Relaxed structures from a DFT study of PH adsorbed on Al-terminated θ-CuAl2(001)

They can include metastable forms and reference structures, such as a clean host or a free molecule. Learned potentials proposed many of the starting structures, and made any amorphous part.

A slab (Al64Cu24HP), relaxed in rev-vdW-DF2 with the first 48 atoms held:
90
Lattice="12.0884 0 0 0 12.0884 0 0 0 22.5" pbc="T T F"
Al 3.979 0.957 6
Al 10.023 0.957 6
Al 0.957 2.065 6
Al 7.001 2.065 6
Al 5.088 3.979 6
Al 11.132 3.979 6
Al 2.065 5.088 6
Al 8.11 5.088 6
Al 3.979 7.001 6
Al 10.023 7.001 6
Al 0.957 8.11 6
Al 7.001 8.11 6
Al 5.088 10.023 6
Al 11.132 10.023 6
Al 2.065 11.132 6
Al 8.11 11.132 6
Cu 0 0 7.218
Cu 6.044 0 7.218
Cu 3.022 3.022 7.218
Cu 9.066 3.022 7.218
Cu 0 6.044 7.218
Cu 6.044 6.044 7.218
Cu 3.022 9.066 7.218
Cu 9.066 9.066 7.218
Al 2.065 0.957 8.435
Al 8.11 0.957 8.435
Al 5.088 2.065 8.435
Al 11.132 2.065 8.435
Al 0.957 3.979 8.435
Al 7.001 3.979 8.435
Al 3.979 5.088 8.435
Al 10.023 5.088 8.435
Al 2.065 7.001 8.435
Al 8.11 7.001 8.435
Al 5.088 8.11 8.435
Al 11.132 8.11 8.435
Al 0.957 10.023 8.435
Al 7.001 10.023 8.435
Al 3.979 11.132 8.435
Al 10.023 11.132 8.435
Cu 0 0 9.653
Cu 6.044 0 9.653
Cu 3.022 3.022 9.653
Cu 9.066 3.022 9.653
Cu 0 6.044 9.653
Cu 6.044 6.044 9.653
Cu 3.022 9.066 9.653
Cu 9.066 9.066 9.653
Al 9.998 0.946 10.803
Al 3.979 0.957 10.844
Al 0.943 2.089 10.824
Al 6.993 2.086 10.807
Al 5.108 3.971 10.807
Al 11.127 3.988 10.784
Al 2.076 5.095 10.816
Al 3.968 6.976 10.803
Al 0.954 8.121 10.829
Al 7.01 8.106 10.784
Al 5.111 10.009 10.824
Al 11.144 10.02 10.829
Al 8.117 11.143 10.816
Al 2.084 11.15 10.809
Al 8.117 5.095 10.928
Al 9.994 6.972 10.87
Cu 6.036 0.021 12.137
Cu 12.081 0.018 12.119
Cu 3.044 3.014 12.136
Cu 9.057 3.03 12.097
Cu 6.052 6.034 12.097
Cu 0.003 6.067 12.139
Cu 3.041 9.059 12.12
Cu 9.089 9.07 12.139
Al 2.091 0.92 13.105
Al 8.098 0.988 13.137
Al 11.146 2.088 13.09
Al 5.235 2.212 13.076
Al 0.96 3.951 13.103
Al 4.009 5.077 13.137
Al 2.15 6.944 13.096
Al 5.111 8.123 13.09
Al 11.224 8.202 13.088
Al 0.98 10.046 13.124
Al 6.973 10.025 13.103
Al 3.94 11.159 13.104
Al 9.965 11.218 13.095
Al 10.32 4.831 13.277
Al 7.857 7.294 13.274
Al 7.086 4.063 13.362
P 8.564 5.54 14.719
H 8.847 5.826 16.093

A slab (Al64Cu24HP), relaxed in rev-vdW-DF2 with the first 48 atoms held:
90
Lattice="12.0884 0 0 0 12.0884 0 0 0 22.5" pbc="T T F"
Al 3.979 0.957 6
Al 10.023 0.957 6
Al 0.957 2.065 6
Al 7.001 2.065 6
Al 5.088 3.979 6
Al 11.132 3.979 6
Al 2.065 5.088 6
Al 8.11 5.088 6
Al 3.979 7.001 6
Al 10.023 7.001 6
Al 0.957 8.11 6
Al 7.001 8.11 6
Al 5.088 10.023 6
Al 11.132 10.023 6
Al 2.065 11.132 6
Al 8.11 11.132 6
Cu 0 0 7.218
Cu 6.044 0 7.218
Cu 3.022 3.022 7.218
Cu 9.066 3.022 7.218
Cu 0 6.044 7.218
Cu 6.044 6.044 7.218
Cu 3.022 9.066 7.218
Cu 9.066 9.066 7.218
Al 2.065 0.957 8.435
Al 8.11 0.957 8.435
Al 5.088 2.065 8.435
Al 11.132 2.065 8.435
Al 0.957 3.979 8.435
Al 7.001 3.979 8.435
Al 3.979 5.088 8.435
Al 10.023 5.088 8.435
Al 2.065 7.001 8.435
Al 8.11 7.001 8.435
Al 5.088 8.11 8.435
Al 11.132 8.11 8.435
Al 0.957 10.023 8.435
Al 7.001 10.023 8.435
Al 3.979 11.132 8.435
Al 10.023 11.132 8.435
Cu 0 0 9.653
Cu 6.044 0 9.653
Cu 3.022 3.022 9.653
Cu 9.066 3.022 9.653
Cu 0 6.044 9.653
Cu 6.044 6.044 9.653
Cu 3.022 9.066 9.653
Cu 9.066 9.066 9.653
Al 3.966 0.944 10.81
Al 10.006 0.95 10.813
Al 0.927 2.092 10.819
Al 6.985 2.07 10.817
Al 5.092 3.963 10.817
Al 11.118 3.99 10.808
Al 2.071 5.104 10.816
Al 3.972 6.984 10.813
Al 0.952 8.124 10.816
Al 7.012 8.096 10.808
Al 5.114 9.993 10.819
Al 11.146 10.018 10.816
Al 2.079 11.145 10.813
Al 8.126 11.137 10.816
Al 8.132 5.11 10.876
Al 10.005 6.983 10.866
Cu 12.086 0.015 12.124
Cu 3.001 3.026 12.122
Cu 9.043 3.029 12.122
Cu 6.051 6.02 12.122
Cu 12.085 6.061 12.121
Cu 3.038 9.063 12.124
Cu 9.083 9.062 12.121
Cu 6.048 12.067 12.122
Al 2.096 0.927 13.091
Al 8.133 0.921 13.105
Al 5.058 2.036 13.125
Al 11.137 2.097 13.102
Al 6.901 3.879 13.09
Al 0.916 3.961 13.099
Al 3.943 5.111 13.105
Al 2.1 6.978 13.106
Al 5.12 8.114 13.102
Al 11.202 8.179 13.092
Al 0.959 10.025 13.112
Al 6.984 9.981 13.1
Al 3.949 11.162 13.091
Al 10 11.166 13.106
Al 10.157 4.955 13.216
Al 7.981 7.132 13.214
P 8.981 5.957 15.008
H 9.987 6.963 15.282
